Relaxed surfaces of Ni2B (Pnma)

Miller indices refer to the conventional cell with roughly a = 5.1 Å, b = 3.2 Å, c = 6.2 Å. A slab's termination, or an adsorbate's site, needn't be the most stable one. Unless it was free, the lattice is the bulk crystal's, which may come from another functional.

A (210) slab (24 B and 48 Ni atoms), relaxed in r2SCAN:
72
Lattice="6.2345 0 0 0 8.2562 0 0 0 25.1229" pbc="T T F"
B 5.468 1.809 7.19
B 3.883 5.937 7.19
Ni 4.219 3.915 7.28
Ni 5.133 8.043 7.28
Ni 3.507 1.576 7.379
Ni 5.845 5.704 7.379
Ni 0.384 3.424 7.5
Ni 2.733 7.552 7.5
Ni 1.028 1.114 7.932
Ni 2.089 5.242 7.932
B 2.306 3.116 8.045
B 0.811 7.244 8.045
B 3.853 0.238 8.943
B 5.499 4.367 8.943
Ni 5.185 2.237 9.15
Ni 4.166 6.365 9.15
Ni 3.526 4.021 9.492
Ni 5.826 8.149 9.492
Ni 2.713 1.807 9.599
Ni 0.405 5.935 9.599
Ni 1.051 3.618 9.887
Ni 2.066 7.746 9.887
B 0.787 1.438 10.08
B 2.33 5.566 10.08
Ni 4.143 0.546 11.123
B 3.872 2.705 11.057
Ni 5.209 4.674 11.123
B 5.48 6.833 11.057
Ni 5.825 2.353 11.462
Ni 3.526 6.481 11.462
Ni 0.417 0.143 11.667
Ni 2.7 4.271 11.667
Ni 2.072 1.958 11.935
Ni 1.045 6.086 11.935
B 0.759 3.914 12.062
B 2.358 8.042 12.062
B 5.476 1.065 13.061
B 3.876 5.193 13.061
Ni 4.162 3.021 13.188
Ni 5.189 7.149 13.188
Ni 3.534 0.708 13.456
Ni 5.818 4.836 13.456
Ni 0.409 2.626 13.661
Ni 2.708 6.754 13.661
Ni 1.025 0.305 14
Ni 2.092 4.433 14
B 2.362 2.274 14.066
B 0.755 6.402 14.066
B 5.447 3.541 15.043
B 3.905 7.669 15.043
Ni 5.183 1.361 15.236
Ni 4.168 5.489 15.236
Ni 3.522 3.171 15.524
Ni 5.83 7.3 15.524
Ni 2.709 0.957 15.63
Ni 0.408 5.085 15.63
Ni 1.049 2.742 15.973
Ni 2.068 6.87 15.973
B 0.736 0.612 16.18
B 2.382 4.74 16.18
B 3.928 1.863 17.078
B 5.423 5.991 17.078
Ni 5.206 3.865 17.191
Ni 4.146 7.993 17.191
Ni 5.85 1.554 17.623
Ni 3.501 5.682 17.623
Ni 2.728 3.402 17.744
Ni 0.39 7.53 17.744
Ni 2.016 1.064 17.843
Ni 1.101 5.192 17.843
B 0.766 3.17 17.933
B 2.351 7.298 17.933

A (001) slab (8 B and 16 Ni atoms), relaxed in r2SCAN:
24
Lattice="3.2056 0 0 0 5.2021 0 0 0 25.4335" pbc="T T F"
Ni 2.404 0.051 7.129
B 0.801 1.297 7.474
Ni 0.801 3.394 7.565
Ni 2.404 1.923 8.471
B 2.404 3.93 8.686
Ni 0.801 0.13 9.114
Ni 0.801 2.664 10.148
B 2.404 1.251 10.414
Ni 2.404 4.382 10.717
Ni 0.801 0.706 11.58
B 0.801 3.868 11.907
Ni 2.404 2.411 12.217
Ni 2.404 5.012 13.216
B 0.801 1.267 13.526
Ni 0.801 3.307 13.853
Ni 2.404 1.781 14.716
B 2.404 3.852 15.02
Ni 0.801 0.063 15.285
Ni 0.801 2.731 16.319
B 2.404 1.329 16.747
Ni 2.404 4.524 16.963
Ni 0.801 0.793 17.869
B 0.801 3.898 17.959
Ni 2.404 2.652 18.305

A (112) slab (20 B and 40 Ni atoms), relaxed in r2SCAN:
60
Lattice="6.1105 0 0 -2.7471 8.2862 0 0 0 23.2893" pbc="T T F"
Ni 0.792 7.89 6.965
B -0.49 6.316 7.242
B 1.948 4.143 7.298
Ni 1.357 2.24 7.432
Ni 3.693 5.602 7.438
Ni 5.211 1.282 7.528
Ni 3.607 3.135 7.537
Ni -0.279 4.075 7.673
B 2.603 7.472 7.928
Ni -1.517 7.957 7.858
B 3.09 1.222 7.987
Ni 1.344 5.848 7.988
B 0.083 2.35 8.991
B 4.081 4.409 9.066
Ni -0.768 6.04 9.16
Ni 1.99 3.877 9.341
Ni 0.82 7.904 9.428
Ni 5.832 0.402 9.59
Ni 1.853 1.413 9.593
Ni 4.135 2.174 9.738
Ni 3.011 6.243 9.811
Ni -0.29 3.967 10.14
B 0.996 5.611 10.081
B -1.265 7.746 10.107
B 2.381 2.643 11.143
Ni 3.666 4.26 11.07
B 4.594 0.576 11.163
Ni 0.299 2.036 11.434
Ni -0.827 6.056 11.595
Ni 1.434 6.921 11.566
Ni 2.508 0.432 11.694
Ni -2.5 7.854 11.723
Ni 1.382 4.453 11.855
B -0.699 3.845 12.146
B 3.199 5.913 12.126
Ni 4.126 2.228 12.219
Ni 1.972 2.522 13.149
B 0.686 0.878 13.209
B 0.2 7.029 13.183
Ni 4.781 0.245 13.478
Ni 3.657 4.314 13.551
Ni -0.171 5.075 13.696
Ni 1.96 6.086 13.7
Ni -0.308 2.611 13.948
Ni -1.886 6.871 13.861
Ni 2.45 0.448 14.129
B 3.711 2.08 14.223
B 1.598 4.138 14.299
Ni 0.338 0.641 15.301
B -1.408 5.266 15.302
Ni 0.452 6.818 15.431
B 2.442 7.303 15.361
Ni 1.961 2.414 15.617
Ni 4.185 3.353 15.752
Ni 2.581 5.206 15.761
Ni 4.099 0.887 15.851
Ni 0.325 4.248 15.857
B 2.172 0.173 16.047
B -0.266 2.345 15.992
Ni -1.858 6.885 16.325

A (010) slab (16 B and 32 Ni atoms), relaxed in r2SCAN:
48
Lattice="5.2021 0 0 0 6.2345 0 0 0 25.1996" pbc="T T F"
Ni 1.961 3.648 6.896
Ni 4.562 5.703 6.896
Ni 2.441 1.017 7.151
Ni 5.042 2.101 7.151
B 3.933 3.85 7.184
B 1.332 5.502 7.184
B 3.954 0.732 8.467
B 1.353 2.386 8.467
Ni 0.747 0.415 8.638
Ni 3.348 2.702 8.638
Ni 0.2 4.167 8.573
Ni 2.801 5.185 8.573
Ni 2.47 1.033 10.225
Ni 5.071 2.084 10.225
Ni 1.834 3.52 10.197
B 3.887 3.893 10.216
B 1.286 5.459 10.216
Ni 4.435 5.832 10.197
Ni 0.769 0.402 11.805
B 3.929 0.774 11.785
B 1.328 2.343 11.785
Ni 3.37 2.715 11.805
Ni 0.142 4.172 11.795
Ni 2.743 5.18 11.795
Ni 2.459 1.055 13.404
Ni 5.06 2.063 13.404
Ni 1.832 3.519 13.395
B 3.875 3.891 13.415
B 1.273 5.461 13.415
Ni 4.433 5.832 13.395
Ni 0.767 0.403 15.003
B 3.916 0.775 14.984
B 1.315 2.342 14.984
Ni 3.368 2.714 15.003
Ni 0.131 4.15 14.975
Ni 2.732 5.202 14.975
Ni 2.401 1.049 16.627
Ni 5.002 2.068 16.627
Ni 1.854 3.532 16.561
Ni 4.455 5.82 16.561
B 3.849 3.849 16.733
B 1.248 5.503 16.733
B 3.87 0.733 18.016
B 1.269 2.384 18.016
Ni 0.16 4.134 18.049
Ni 2.761 5.218 18.049
Ni 0.64 0.531 18.303
Ni 3.241 2.586 18.303
